Relaxed crystal structures

Mo5Cr11 (Pm), relaxed in r2SCAN+rVV10:
{"group": "Pm", "cell": {"a": 6.014, "b": 6.027, "c": 6.023, "beta": 90.07}, "sites": [["Mo", "1a", 0, 0, 0], ["Mo", "1a", 0.0008, 0, 0.4968], ["Mo", "1b", 0.4962, 0.5, 0.0007], ["Mo", "2c", 0.7478, 0.2505, 0.7479], ["Cr", "1a", 0.4964, 0, 0.0017], ["Cr", "1a", 0.4971, 0, 0.4967], ["Cr", "1b", 0.4953, 0.5, 0.4969], ["Cr", "1b", 1.0003, 0.5, 0.0017], ["Cr", "1b", 1.0006, 0.5, 0.4966], ["Cr", "2c", 0.2488, 0.2507, 0.748], ["Cr", "2c", 0.2492, 0.2509, 0.2503], ["Cr", "2c", 0.7475, 0.2508, 0.2494]]}

Mo5Cr11 (Pm), no spin, relaxed in r2SCAN+rVV10:
{"group": "Pm", "cell": {"a": 5.873, "b": 5.881, "c": 5.887, "beta": 90.2}, "sites": [["Mo", "1a", 0, 0, 0], ["Mo", "1a", -0.0005, 0, 0.4907], ["Mo", "1b", 0.4851, 0.5, 0.0026], ["Mo", "2c", 0.7381, 0.2524, 0.7414], ["Cr", "1a", 0.4898, 0, 0.0025], ["Cr", "1a", 0.4888, 0, 0.4897], ["Cr", "1b", 0.4865, 0.5, 0.492], ["Cr", "1b", 0.9952, 0.5, 0.0024], ["Cr", "1b", 0.9987, 0.5, 0.4906], ["Cr", "2c", 0.2435, 0.2533, 0.7418], ["Cr", "2c", 0.2445, 0.253, 0.2486], ["Cr", "2c", 0.7389, 0.2525, 0.2469]]}

Mo5Cr11 (Pm), relaxed in LDA:
{"group": "Pm", "cell": {"a": 5.805, "b": 5.811, "c": 5.82, "beta": 90.23}, "sites": [["Mo", "1a", 0, 0, 0], ["Mo", "1a", -0.0005, 0, 0.4902], ["Mo", "1b", 0.4841, 0.5, 0.0029], ["Mo", "2c", 0.7377, 0.2525, 0.7413], ["Cr", "1a", 0.4894, 0, 0.0025], ["Cr", "1a", 0.4885, 0, 0.489], ["Cr", "1b", 0.4853, 0.5, 0.4917], ["Cr", "1b", 0.9944, 0.5, 0.0025], ["Cr", "1b", 0.9983, 0.5, 0.4899], ["Cr", "2c", 0.2433, 0.2535, 0.7417], ["Cr", "2c", 0.2445, 0.2534, 0.2492], ["Cr", "2c", 0.7386, 0.2527, 0.247]]}

Ba2Al (C2/m), relaxed in r2SCAN+rVV10:
{"group": "C2/m", "cell": {"a": 18.144, "b": 4.6, "c": 6.923, "beta": 102.82}, "sites": [["Ba", "4i", 0.0821, 0, 0.2904], ["Ba", "4i", 0.3429, 0, 0.1737], ["Al", "4i", 0.2629, 0, 0.6047]]}

Y6Ir5 (Immm), relaxed in r2SCAN+rVV10:
{"group": "Immm", "cell": {"a": 4.826, "b": 6.682, "c": 14.513}, "sites": [["Y", "4g", 0, 0.2527, 0], ["Y", "8l", 0, 0.2476, 0.3344], ["Ir", "2b", 0, 0.5, 0.5], ["Ir", "4i", 0, 0, 0.1659], ["Ir", "4j", 0.5, 0, 0.3316]]}

Y6Ir5 (C2/m), relaxed in r2SCAN+rVV10:
{"group": "C2/m", "cell": {"a": 13.523, "b": 3.753, "c": 11.649, "beta": 123.46}, "sites": [["Y", "4i", 0.6775, 0, 0.1803], ["Y", "4i", 0.4098, 0, 0.1587], ["Y", "4i", 0.6421, 0, 0.5147], ["Ir", "2a", 0, 0, 0], ["Ir", "4i", 0.1013, 0, 0.2938], ["Ir", "4i", 0.9332, 0, 0.3578]]}
